Relaxed surfaces of Pt3Au2Hg2Cd4 (Cmmm)

Miller indices refer to the conventional cell with roughly a = 3.1 Å, b = 41.5 Å, c = 3.1 Å. A slab's termination, or an adsorbate's site, needn't be the most stable one. Unless it was free, the lattice is the bulk crystal's, which may come from another functional.

A (010) slab (2 Au, 4 Cd, 2 Hg and 3 Pt atoms), relaxed in RPBE:
11
Lattice="3.0508 0 0 0 3.1136 0 0 0 34.4152" pbc="T T F"
Hg 0 1.557 7.162
Pt 1.525 0 9.215
Cd 0 1.557 11.093
Au 1.525 0 13.204
Cd 0 1.557 15.311
Pt 1.525 0 17.208
Cd 0 1.557 19.105
Au 1.525 0 21.212
Cd 0 1.557 23.322
Pt 1.525 0 25.2
Hg 0 1.557 27.254

A (010) slab with O added as an adsorbate (8 Au, 16 Cd, 8 Hg, 1 O and 12 Pt atoms), relaxed in RPBE with the first 36 atoms held:
45
Lattice="0 6.2271 0 -6.1017 -3.1136 0 0 0 34.4152" pbc="T T F"
Hg -3.051 -1.557 5.912
Hg -3.051 1.557 5.912
Hg 0 1.557 5.912
Hg 0 4.67 5.912
Pt -4.576 0 7.965
Pt -1.525 0 7.965
Pt -4.576 3.114 7.965
Pt -1.525 3.114 7.965
Cd -3.051 -1.557 9.843
Cd -3.051 1.557 9.843
Cd 0 1.557 9.843
Cd 0 4.67 9.843
Au -4.576 0 11.954
Au -1.525 0 11.954
Au -4.576 3.114 11.954
Au -1.525 3.114 11.954
Cd -3.051 -1.557 14.061
Cd -3.051 1.557 14.061
Cd 0 1.557 14.061
Cd 0 4.67 14.061
Pt -4.576 0 15.958
Pt -1.525 0 15.958
Pt -4.576 3.114 15.958
Pt -1.525 3.114 15.958
Cd -3.051 -1.557 17.855
Cd -3.051 1.557 17.855
Cd 0 1.557 17.855
Cd 0 4.67 17.855
Au -4.576 0 19.962
Au -1.525 0 19.962
Au -4.576 3.114 19.962
Au -1.525 3.114 19.962
Cd -3.051 -1.557 22.072
Cd -3.051 1.557 22.072
Cd 0 1.557 22.072
Cd 0 4.67 22.072
Pt -1.536 0 23.832
Pt -4.585 0 23.885
Pt -1.488 3.114 23.924
Pt -4.581 3.114 24.072
Hg -3.11 1.61 25.886
Hg -3.11 4.617 25.886
Hg -0.114 0 26.341
Hg -6.086 0 26.436
O -2.288 0 27.171

A (010) slab with O added as an adsorbate (8 Au, 16 Cd, 8 Hg, 1 O and 12 Pt atoms), relaxed in RPBE with the first 36 atoms held:
45
Lattice="0 6.2271 0 -6.1017 -3.1136 0 0 0 34.4152" pbc="T T F"
Hg -3.051 -1.557 5.912
Hg -3.051 1.557 5.912
Hg 0 1.557 5.912
Hg 0 4.67 5.912
Pt -4.576 0 7.965
Pt -1.525 0 7.965
Pt -4.576 3.114 7.965
Pt -1.525 3.114 7.965
Cd -3.051 -1.557 9.843
Cd -3.051 1.557 9.843
Cd 0 1.557 9.843
Cd 0 4.67 9.843
Au -4.576 0 11.954
Au -1.525 0 11.954
Au -4.576 3.114 11.954
Au -1.525 3.114 11.954
Cd -3.051 -1.557 14.061
Cd -3.051 1.557 14.061
Cd 0 1.557 14.061
Cd 0 4.67 14.061
Pt -4.576 0 15.958
Pt -1.525 0 15.958
Pt -4.576 3.114 15.958
Pt -1.525 3.114 15.958
Cd -3.051 -1.557 17.855
Cd -3.051 1.557 17.855
Cd 0 1.557 17.855
Cd 0 4.67 17.855
Au -4.576 0 19.962
Au -1.525 0 19.962
Au -4.576 3.114 19.962
Au -1.525 3.114 19.962
Cd -3.051 -1.557 22.072
Cd -3.051 1.557 22.072
Cd 0 1.557 22.072
Cd 0 4.67 22.072
Pt -1.509 0 23.883
Pt -4.584 3.114 23.888
Pt -1.514 3.114 23.975
Pt -4.628 0 24.059
Hg -3.007 1.56 25.922
Hg -3.007 4.667 25.922
Hg -6.036 -1.49 26.02
Hg -6.036 1.49 26.02
O -0.378 0 27.32

A (010) slab with O added as an adsorbate (8 Au, 16 Cd, 8 Hg, 1 O and 12 Pt atoms), relaxed in RPBE with the first 36 atoms held:
45
Lattice="0 6.2271 0 -6.1017 -3.1136 0 0 0 34.4152" pbc="T T F"
Hg -3.051 -1.557 5.912
Hg -3.051 1.557 5.912
Hg 0 1.557 5.912
Hg 0 4.67 5.912
Pt -4.576 0 7.965
Pt -1.525 0 7.965
Pt -4.576 3.114 7.965
Pt -1.525 3.114 7.965
Cd -3.051 -1.557 9.843
Cd -3.051 1.557 9.843
Cd 0 1.557 9.843
Cd 0 4.67 9.843
Au -4.576 0 11.954
Au -1.525 0 11.954
Au -4.576 3.114 11.954
Au -1.525 3.114 11.954
Cd -3.051 -1.557 14.061
Cd -3.051 1.557 14.061
Cd 0 1.557 14.061
Cd 0 4.67 14.061
Pt -4.576 0 15.958
Pt -1.525 0 15.958
Pt -4.576 3.114 15.958
Pt -1.525 3.114 15.958
Cd -3.051 -1.557 17.855
Cd -3.051 1.557 17.855
Cd 0 1.557 17.855
Cd 0 4.67 17.855
Au -4.576 0 19.962
Au -1.525 0 19.962
Au -4.576 3.114 19.962
Au -1.525 3.114 19.962
Cd -3.051 -1.557 22.072
Cd -3.051 1.557 22.072
Cd 0 1.557 22.072
Cd 0 4.67 22.072
Pt -1.525 0 23.844
Pt -1.525 3.114 23.944
Pt -4.576 0 23.999
Pt -4.577 3.114 23.999
Hg -6.08 -1.522 25.971
Hg -6.08 1.522 25.971
Hg -3.073 1.592 25.971
Hg -3.073 4.635 25.971
O -1.525 0 26.894

A (010) slab (8 Au, 16 Cd, 8 Hg and 12 Pt atoms), relaxed in RPBE with the first 36 atoms held:
44
Lattice="0 6.2271 0 -6.1017 -3.1136 0 0 0 34.4152" pbc="T T F"
Hg -3.051 -1.557 5.912
Hg -3.051 1.557 5.912
Hg 0 1.557 5.912
Hg 0 4.67 5.912
Pt -4.576 0 7.965
Pt -1.525 0 7.965
Pt -4.576 3.114 7.965
Pt -1.525 3.114 7.965
Cd -3.051 -1.557 9.843
Cd -3.051 1.557 9.843
Cd 0 1.557 9.843
Cd 0 4.67 9.843
Au -4.576 0 11.954
Au -1.525 0 11.954
Au -4.576 3.114 11.954
Au -1.525 3.114 11.954
Cd -3.051 -1.557 14.061
Cd -3.051 1.557 14.061
Cd 0 1.557 14.061
Cd 0 4.67 14.061
Pt -4.576 0 15.958
Pt -1.525 0 15.958
Pt -4.576 3.114 15.958
Pt -1.525 3.114 15.958
Cd -3.051 -1.557 17.855
Cd -3.051 1.557 17.855
Cd 0 1.557 17.855
Cd 0 4.67 17.855
Au -4.576 0 19.962
Au -1.525 0 19.962
Au -4.576 3.114 19.962
Au -1.525 3.114 19.962
Cd -3.051 -1.557 22.072
Cd -3.051 1.557 22.072
Cd 0 1.557 22.072
Cd 0 4.67 22.072
Pt -4.604 0 23.922
Pt -1.498 0 23.923
Pt -4.603 3.114 23.922
Pt -1.499 3.114 23.923
Hg -3.051 -1.557 25.847
Hg -3.051 1.557 25.847
Hg 0 0 26.469
Hg 0 3.114 26.468

A (010) slab with O2H added as an adsorbate (8 Au, 16 Cd, 1 H, 8 Hg, 2 O and 12 Pt atoms), relaxed in RPBE with the first 36 atoms held:
47
Lattice="0 6.2271 0 -6.1017 -3.1136 0 0 0 34.4152" pbc="T T F"
Hg -3.051 -1.557 5.912
Hg -3.051 1.557 5.912
Hg 0 1.557 5.912
Hg 0 4.67 5.912
Pt -4.576 0 7.965
Pt -1.525 0 7.965
Pt -4.576 3.114 7.965
Pt -1.525 3.114 7.965
Cd -3.051 -1.557 9.843
Cd -3.051 1.557 9.843
Cd 0 1.557 9.843
Cd 0 4.67 9.843
Au -4.576 0 11.954
Au -1.525 0 11.954
Au -4.576 3.114 11.954
Au -1.525 3.114 11.954
Cd -3.051 -1.557 14.061
Cd -3.051 1.557 14.061
Cd 0 1.557 14.061
Cd 0 4.67 14.061
Pt -4.576 0 15.958
Pt -1.525 0 15.958
Pt -4.576 3.114 15.958
Pt -1.525 3.114 15.958
Cd -3.051 -1.557 17.855
Cd -3.051 1.557 17.855
Cd 0 1.557 17.855
Cd 0 4.67 17.855
Au -4.576 0 19.962
Au -1.525 0 19.962
Au -4.576 3.114 19.962
Au -1.525 3.114 19.962
Cd -3.051 -1.557 22.072
Cd -3.051 1.557 22.072
Cd 0 1.557 22.072
Cd 0 4.67 22.072
Pt -1.525 0.046 23.947
Pt -1.525 3.069 23.949
Pt -4.572 0 23.968
Pt -4.581 3.114 23.968
Hg -2.998 4.662 25.942
Hg -0.053 4.662 25.942
Hg -5.995 -1.569 25.969
Hg -3.158 1.545 25.968
O -1.527 1.786 27.702
O -1.53 0.744 28.742
H -1.534 1.313 29.535
